Relaxed crystal structures

Ba2ZnMoO6 (Fm-3m), relaxed in r2SCANh:
{"group": "Fm-3m", "cell": {"a": 8.09}, "sites": [["Ba", "8c", 0.25, 0.25, 0.25], ["Zn", "4a", 0, 0, 0], ["Mo", "4b", 0.5, 0.5, 0.5], ["O", "24e", 0.2631, 0, 0]]}

Ba2CaMoO6 (Fm-3m), relaxed in r2SCANh:
{"group": "Fm-3m", "cell": {"a": 8.371}, "sites": [["Ba", "8c", 0.25, 0.25, 0.25], ["Ca", "4a", 0, 0, 0], ["Mo", "4b", 0.5, 0.5, 0.5], ["O", "24e", 0.2717, 0, 0]]}

Sr2CaMoO6 (P21/c), relaxed in r2SCANh:
{"group": "P2_1/n", "cell": {"a": 5.738, "b": 5.855, "c": 8.159, "beta": 90.22}, "sites": [["Sr", "4e", 0.9908, 0.0433, 0.2485], ["Ca", "2c", 0, 0.5, 0], ["Mo", "2b", 0.5, 0, 0], ["O", "4e", 0.0816, 0.4732, 0.2738], ["O", "4e", 0.6828, 0.2672, 0.0473], ["O", "4e", 0.2323, 0.1869, 0.9602]]}

Mg2ZnMoO6 (R3), relaxed in r2SCANh:
{"group": "R3", "cell": {"a": 5.111, "c": 13.77}, "sites": [["Mo", "3a", 0, 0, 0.152], ["Zn", "3a", 0, 0, 0.3585], ["Mg", "3a", 0, 0, 0.6436], ["Mg", "3a", 0, 0, 0.8578], ["O", "9b", 0.2892, 0.9917, 0.2442], ["O", "9b", 0.3335, 0.2985, 0.0848]]}

PbMg2MoO6 (Cmcm), relaxed in r2SCANh:
{"group": "Cmcm", "cell": {"a": 7.952, "b": 12.808, "c": 5.562}, "sites": [["Pb", "4c", 0, 0.0925, 0.25], ["Mg", "8g", 0.2962, 0.0807, 0.75], ["Mo", "4c", 0.5, 0.2004, 0.25], ["O", "8e", 0.1809, 0, 0], ["O", "8f", 0.5, 0.1198, 0.512], ["O", "8g", 0.3214, 0.2786, 0.25]]}

BaMg2MoO6 (P-1), relaxed in r2SCAN:
{"group": "P-1", "cell": {"a": 5.688, "b": 5.607, "c": 18.525, "alpha": 89.28, "beta": 94.44, "gamma": 89.86}, "sites": [["Mo", "2i", 0.0218, 0.2469, 0.0885], ["Mo", "2i", 0.5775, 0.2415, 0.2501], ["Ba", "2i", 0.5207, 0.7454, 0.0838], ["Ba", "2i", 0.0715, 0.7555, 0.2636], ["Mg", "2i", 0.8625, 0.6348, 0.4455], ["Mg", "2i", 0.357, 0.1246, 0.4319], ["Mg", "2i", 0.3625, 0.6337, 0.4469], ["Mg", "2i", 0.8532, 0.1396, 0.414], ["O", "2i", 0.1637, 0.0177, 0.1427], ["O", "2i", 0.9157, 0.4775, 0.1422], ["O", "2i", 0.2369, 0.37, 0.0347], ["O", "2i", 0.7812, 0.1274, 0.0342], ["O", "2i", 0.6764, 0.0123, 0.1943], ["O", "2i", 0.4465, 0.5024, 0.2079], ["O", "2i", 0.831, 0.3143, 0.3069], ["O", "2i", 0.3722, 0.1206, 0.3061], ["O", "2i", 0.0996, 0.8661, 0.4067], ["O", "2i", 0.6176, 0.8863, 0.4405], ["O", "2i", 0.1086, 0.3718, 0.4437], ["O", "2i", 0.6105, 0.3799, 0.4416]]}

Ba2SrMoO6 (P21/c), relaxed in r2SCANh:
{"group": "P2_1/n", "cell": {"a": 6.089, "b": 6.031, "c": 8.533, "beta": 90.7}, "sites": [["Ba", "4e", 0.9942, 0.0174, 0.2513], ["Sr", "2c", 0, 0.5, 0], ["Mo", "2b", 0.5, 0, 0], ["O", "4e", 0.0685, 0.4889, 0.2815], ["O", "4e", 0.6971, 0.2433, 0.0387], ["O", "4e", 0.2628, 0.2032, 0.9638]]}

Ca2MgMoO6 (P21/c), relaxed in r2SCANh:
{"group": "P2_1/n", "cell": {"a": 5.38, "b": 5.536, "c": 7.667, "beta": 89.9}, "sites": [["Ca", "4e", 0.9884, 0.0517, 0.248], ["Mg", "2c", 0, 0.5, 0], ["Mo", "2b", 0.5, 0, 0], ["O", "4e", 0.0876, 0.4732, 0.26], ["O", "4e", 0.6917, 0.2832, 0.0485], ["O", "4e", 0.2144, 0.1949, 0.9567]]}

Ca3MoO6 (R-3), relaxed in r2SCANh:
{"group": "R-3", "cell": {"a": 9.329, "c": 10.919}, "sites": [["Ca", "18f", 0.042, 0.2699, 0.2049], ["Mo", "3a", 0, 0, 0], ["Mo", "3b", 0, 0, 0.5], ["O", "18f", 0.027, 0.1846, 0.404], ["O", "18f", 0.1771, 0.1508, 0.1035]]}

SrCa2MoO6 (P-1), relaxed in r2SCANh:
{"group": "P-1", "cell": {"a": 6.602, "b": 6.634, "c": 6.593, "alpha": 91.77, "beta": 92.61, "gamma": 91.01}, "sites": [["Sr", "2i", 0.2455, 0.4317, 0.934], ["Ca", "2i", 0.9344, 0.2446, 0.4352], ["Ca", "2i", 0.4331, 0.9378, 0.2498], ["Mo", "1a", 0, 0, 0], ["Mo", "1h", 0.5, 0.5, 0.5], ["O", "2i", 0.4332, 0.5757, 0.2278], ["O", "2i", 0.2204, 0.4358, 0.5466], ["O", "2i", 0.5586, 0.2235, 0.4237], ["O", "2i", 0.2788, 0.0639, 0.9543], ["O", "2i", 0.9595, 0.2714, 0.0877], ["O", "2i", 0.0774, 0.9446, 0.2781]]}

Ca2MgMoO6 (R3), relaxed in r2SCANh:
{"group": "R3", "cell": {"a": 5.375, "c": 14.785}, "sites": [["Mo", "3a", 0, 0, 0.159], ["Mg", "3a", 0, 0, 0.856], ["Ca", "3a", 0, 0, 0.369], ["Ca", "3a", 0, 0, 0.6414], ["O", "9b", 0.2933, 0.0257, 0.2447], ["O", "9b", 0.3255, 0.2628, 0.0947]]}

Sr2MgMoO6 (I4/m), relaxed in r2SCANh:
{"group": "I4/m", "cell": {"a": 5.545, "c": 7.938}, "sites": [["Sr", "4d", 0, 0.5, 0.25], ["Mg", "2a", 0, 0, 0], ["Mo", "2b", 0, 0, 0.5], ["O", "4e", 0, 0, 0.2594], ["O", "8h", 0.2946, 0.2248, 0]]}
